Relaxed structures: Fm-3m NaBr(100) on P63mc CdSe(10-10)

5 cells of NaBr(100) on 3 of CdSe(10-10), with [011] along [1-210]; the film is strained by +3.9% and +1.5% in the plane and −0.9% along its normal. The learned potential PET-MAD placed the film on the substrate, for up to three pairs of terminations. DFT then relaxed up to 6 Å on each side of the interface, with the rest of the substrate held and the rest of the film rigid, and the same atoms of each slab alone.

The interface (35 Br, 36 Cd, 35 Na and 36 Se atoms), relaxed in r2SCAN+rVV10:
142
Lattice="4.3285 0 0 0 21.146 0 0 0 53.76" pbc="T T F"
Se 2.163 4.154 6.518
Se 2.163 11.203 6.518
Se 2.163 18.252 6.518
Cd 2.167 6.535 7.355
Cd 2.167 13.584 7.355
Cd 2.167 20.633 7.355
Cd 0 3.524 7.867
Cd 0 10.572 7.867
Cd 0 17.621 7.867
Se 0.001 0.805 7.986
Se 0.001 7.853 7.986
Se 0.001 14.902 7.986
Se 4.328 4.354 10.421
Se 4.328 11.402 10.421
Se 4.328 18.451 10.421
Cd 0.001 7.003 10.506
Cd 0.001 14.052 10.506
Cd 0.001 21.1 10.506
Se 2.164 0.87 11.698
Cd 2.164 3.523 11.698
Se 2.164 7.919 11.698
Cd 2.164 10.571 11.698
Se 2.164 14.967 11.698
Cd 2.164 17.62 11.698
Cd 2.164 -0.002 14.197
Se 2.164 4.394 14.197
Cd 2.164 7.047 14.197
Se 2.164 11.443 14.197
Cd 2.164 14.096 14.197
Se 2.164 18.492 14.197
Se 0 0.87 15.447
Cd 0 3.523 15.447
Se 0 7.919 15.447
Cd 0 10.571 15.447
Se 0 14.967 15.447
Cd 0 17.62 15.447
Cd 0 -0.002 17.946
Se 0 4.394 17.946
Cd 0 7.047 17.946
Se 0 11.443 17.946
Cd 0 14.096 17.946
Se 0 18.492 17.946
Se 2.164 0.87 19.195
Cd 2.164 3.523 19.195
Se 2.164 7.919 19.195
Cd 2.164 10.571 19.195
Se 2.164 14.967 19.195
Cd 2.164 17.62 19.195
Cd 2.164 -0.002 21.695
Se 2.164 4.394 21.695
Cd 2.164 7.047 21.695
Se 2.164 11.443 21.695
Cd 2.164 14.096 21.695
Se 2.164 18.492 21.695
Se 4.323 0.865 22.933
Cd 0.001 3.51 22.905
Se 4.322 7.93 22.937
Se 4.321 14.925 22.942
Cd 0.002 17.565 22.896
Cd 0.002 10.605 22.962
Se 0.018 4.34 25.446
Cd 4.287 7.067 25.446
Se 0.191 18.395 25.386
Cd 4.291 21.027 25.406
Se 0.032 11.499 25.477
Cd 4.274 14.28 25.519
Cd 2.194 3.006 26.013
Cd 2.211 10.19 26.178
Cd 2.376 17.46 26.559
Se 2.125 0.59 26.714
Se 2.12 7.714 26.749
Se 2.103 14.889 26.834
Br 3.125 18.356 29.102
Br 3.991 10.029 29.48
Na 1.848 20.945 29.538
Na 1.839 7.841 29.627
Br 4.043 1.752 29.748
Br 4.035 5.744 29.657
Na 1.847 12.049 29.735
Na 1.842 15.847 29.66
Na 1.863 3.787 29.824
Br 4.043 13.999 29.863
Br 1.831 7.899 32.548
Na 3.995 9.979 32.531
Br 1.774 16.355 32.548
Na 3.919 18.429 32.542
Br 1.769 20.517 32.481
Na 4.003 1.575 32.602
Na 4.009 5.787 32.573
Br 1.838 12.051 32.63
Br 1.844 3.669 32.665
Na 3.992 14.162 32.661
Br 3.987 1.538 35.504
Na 1.822 3.653 35.504
Br 3.987 5.767 35.504
Na 1.822 7.882 35.504
Br 3.987 9.997 35.504
Na 1.822 12.111 35.504
Br 3.987 14.226 35.504
Na 1.822 16.34 35.504
Br 3.987 18.455 35.504
Na 1.822 20.57 35.504
Na 3.987 1.538 38.423
Br 1.822 3.653 38.423
Na 3.987 5.767 38.423
Br 1.822 7.882 38.423
Na 3.987 9.997 38.423
Br 1.822 12.111 38.423
Na 3.987 14.226 38.423
Br 1.822 16.34 38.423
Na 3.987 18.455 38.423
Br 1.822 20.57 38.423
Br 3.987 1.538 41.343
Na 1.822 3.653 41.343
Br 3.987 5.767 41.343
Na 1.822 7.882 41.343
Br 3.987 9.997 41.343
Na 1.822 12.111 41.343
Br 3.987 14.226 41.343
Na 1.822 16.34 41.343
Br 3.987 18.455 41.343
Na 1.822 20.57 41.343
Br 1.82 3.649 44.249
Br 1.82 7.878 44.249
Br 1.82 12.107 44.249
Br 1.82 16.336 44.249
Br 1.82 20.566 44.249
Na 3.997 1.541 44.286
Na 3.997 5.771 44.286
Na 3.997 10 44.286
Na 3.997 14.229 44.286
Na 3.997 18.458 44.286
Na 1.825 3.65 47.122
Na 1.825 7.879 47.122
Na 1.825 12.108 47.122
Na 1.825 16.337 47.122
Na 1.825 20.566 47.122
Br 3.987 1.532 47.242
Br 3.987 5.761 47.242
Br 3.987 9.991 47.242
Br 3.987 14.22 47.242
Br 3.987 18.449 47.242

The strained slab of Fm-3m NaBr(100) alone (35 Br and 35 Na atoms), relaxed in r2SCAN+rVV10:
70
Lattice="4.3285 0 0 0 21.146 0 0 0 30.72" pbc="T T F"
Br 3.989 1.534 6.541
Br 3.989 5.763 6.541
Br 3.989 9.993 6.541
Br 3.989 14.222 6.541
Br 3.989 18.451 6.541
Na 1.825 3.649 6.66
Na 1.825 7.879 6.66
Na 1.825 12.108 6.66
Na 1.825 16.337 6.66
Na 1.825 20.566 6.66
Na 3.987 1.535 9.5
Br 1.822 3.65 9.536
Na 3.987 5.764 9.5
Br 1.822 7.879 9.536
Na 3.987 9.993 9.5
Br 1.822 12.108 9.536
Na 3.987 14.223 9.5
Br 1.822 16.338 9.536
Na 3.987 18.452 9.5
Br 1.822 20.567 9.536
Br 3.987 1.538 12.441
Na 1.822 3.653 12.441
Br 3.987 5.767 12.441
Na 1.822 7.882 12.441
Br 3.987 9.997 12.441
Na 1.822 12.111 12.441
Br 3.987 14.226 12.441
Na 1.822 16.34 12.441
Br 3.987 18.455 12.441
Na 1.822 20.57 12.441
Na 3.987 1.538 15.361
Br 1.822 3.653 15.361
Na 3.987 5.767 15.361
Br 1.822 7.882 15.361
Na 3.987 9.997 15.361
Br 1.822 12.111 15.361
Na 3.987 14.226 15.361
Br 1.822 16.34 15.361
Na 3.987 18.455 15.361
Br 1.822 20.57 15.361
Br 3.987 1.538 18.28
Na 1.822 3.653 18.28
Br 3.987 5.767 18.28
Na 1.822 7.882 18.28
Br 3.987 9.997 18.28
Na 1.822 12.111 18.28
Br 3.987 14.226 18.28
Na 1.822 16.34 18.28
Br 3.987 18.455 18.28
Na 1.822 20.57 18.28
Na 3.997 1.541 21.224
Br 1.82 3.649 21.186
Na 3.997 5.771 21.224
Br 1.82 7.878 21.186
Na 3.997 10 21.224
Br 1.82 12.107 21.186
Na 3.997 14.229 21.224
Br 1.82 16.336 21.186
Na 3.997 18.458 21.224
Br 1.82 20.566 21.186
Na 1.825 3.65 24.059
Na 1.825 7.879 24.059
Na 1.825 12.108 24.059
Na 1.825 16.337 24.059
Na 1.825 20.566 24.059
Br 3.987 1.532 24.179
Br 3.987 5.761 24.179
Br 3.987 9.991 24.179
Br 3.987 14.22 24.179
Br 3.987 18.449 24.179
